Relaxed structures: Ti2V3Cu

In Ti2V3Cu, a fraction x of the Ti atoms was replaced by Ta. Every composition used one cell of 12 atoms with 4 of these sites, and the atoms and the lattice relaxed.

TaTi3V6Cu2 (R3m), relaxed in PBEsol:
{"group": "R3m", "cell": {"a": 4.82, "c": 25.166}, "sites": [["Cu", "3a", 0, 0, 0.0003], ["Cu", "3a", 0, 0, 0.5003], ["Ta", "3a", 0, 0, 0.8138], ["Ti", "3a", 0, 0, 0.1852], ["Ti", "3a", 0, 0, 0.314], ["Ti", "3a", 0, 0, 0.6853], ["V", "9b", 0.1669, 0.3337, 0.0836], ["V", "9b", 0.1673, 0.3345, 0.5835]]}

TaTi3V6Cu2 (R3m), relaxed in HSE06:
{"group": "R3m", "cell": {"a": 4.839, "c": 25.339}, "sites": [["Cu", "3a", 0, 0, 0.0004], ["Cu", "3a", 0, 0, 0.5004], ["Ta", "3a", 0, 0, 0.8148], ["Ti", "3a", 0, 0, 0.1841], ["Ti", "3a", 0, 0, 0.3136], ["Ti", "3a", 0, 0, 0.6849], ["V", "9b", 0.0001, 0.5, 0.7503], ["V", "9b", 0.1684, 0.3368, 0.5836]]}

TaTiV3Cu (R3m), relaxed in r2SCAN:
{"group": "R3m", "cell": {"a": 4.876, "c": 12.615}, "sites": [["Cu", "3a", 0, 0, 0.0013], ["Ta", "3a", 0, 0, 0.6268], ["Ti", "3a", 0, 0, 0.3694], ["V", "9b", 0.0017, 0.5008, 0.5008]]}

TaTiV3Cu (R3m), relaxed in PBEsol:
{"group": "R3m", "cell": {"a": 4.836, "c": 12.554}, "sites": [["Cu", "3a", 0, 0, 0.0012], ["Ta", "3a", 0, 0, 0.6269], ["Ti", "3a", 0, 0, 0.3697], ["V", "9b", 0.0014, 0.5007, 0.5008]]}

TaTiV3Cu (R3m), relaxed in HSE06:
{"group": "R3m", "cell": {"a": 4.859, "c": 12.632}, "sites": [["Cu", "3a", 0, 0, 0.9982], ["Ta", "3a", 0, 0, 0.3727], ["Ti", "3a", 0, 0, 0.6324], ["V", "9b", 0.1683, 0.3367, 0.8322]]}

Ta3TiV6Cu2 (R3m), relaxed in PBEsol:
{"group": "R3m", "cell": {"a": 4.847, "c": 25.112}, "sites": [["Cu", "3a", 0, 0, 0.0003], ["Cu", "3a", 0, 0, 0.5002], ["Ta", "3a", 0, 0, 0.186], ["Ta", "3a", 0, 0, 0.3139], ["Ta", "3a", 0, 0, 0.8134], ["Ti", "3a", 0, 0, 0.685], ["V", "9b", 0.1667, 0.3334, 0.5837], ["V", "9b", 0.1673, 0.3347, 0.0833]]}

Ta3TiV6Cu2 (R3m), relaxed in HSE06:
{"group": "R3m", "cell": {"a": 4.876, "c": 25.22}, "sites": [["Cu", "3a", 0, 0, 0.0005], ["Cu", "3a", 0, 0, 0.5004], ["Ta", "3a", 0, 0, 0.1848], ["Ta", "3a", 0, 0, 0.3144], ["Ta", "3a", 0, 0, 0.8138], ["Ti", "3a", 0, 0, 0.6844], ["V", "9b", 0.167, 0.334, 0.5839], ["V", "9b", 0.1681, 0.3362, 0.0833]]}

Ta2V3Cu (R-3m), relaxed in PBEsol:
{"group": "R-3m", "cell": {"a": 4.86, "c": 12.552}, "sites": [["Cu", "3a", 0, 0, 0], ["Ta", "6c", 0, 0, 0.3721], ["V", "9d", 0, 0.5, 0.5]]}

Ta2V3Cu (R-3m), relaxed in HSE06:
{"group": "R-3m", "cell": {"a": 4.901, "c": 12.564}, "sites": [["Cu", "3a", 0, 0, 0], ["Ta", "6c", 0, 0, 0.3698], ["V", "9d", 0, 0.5, 0.5]]}
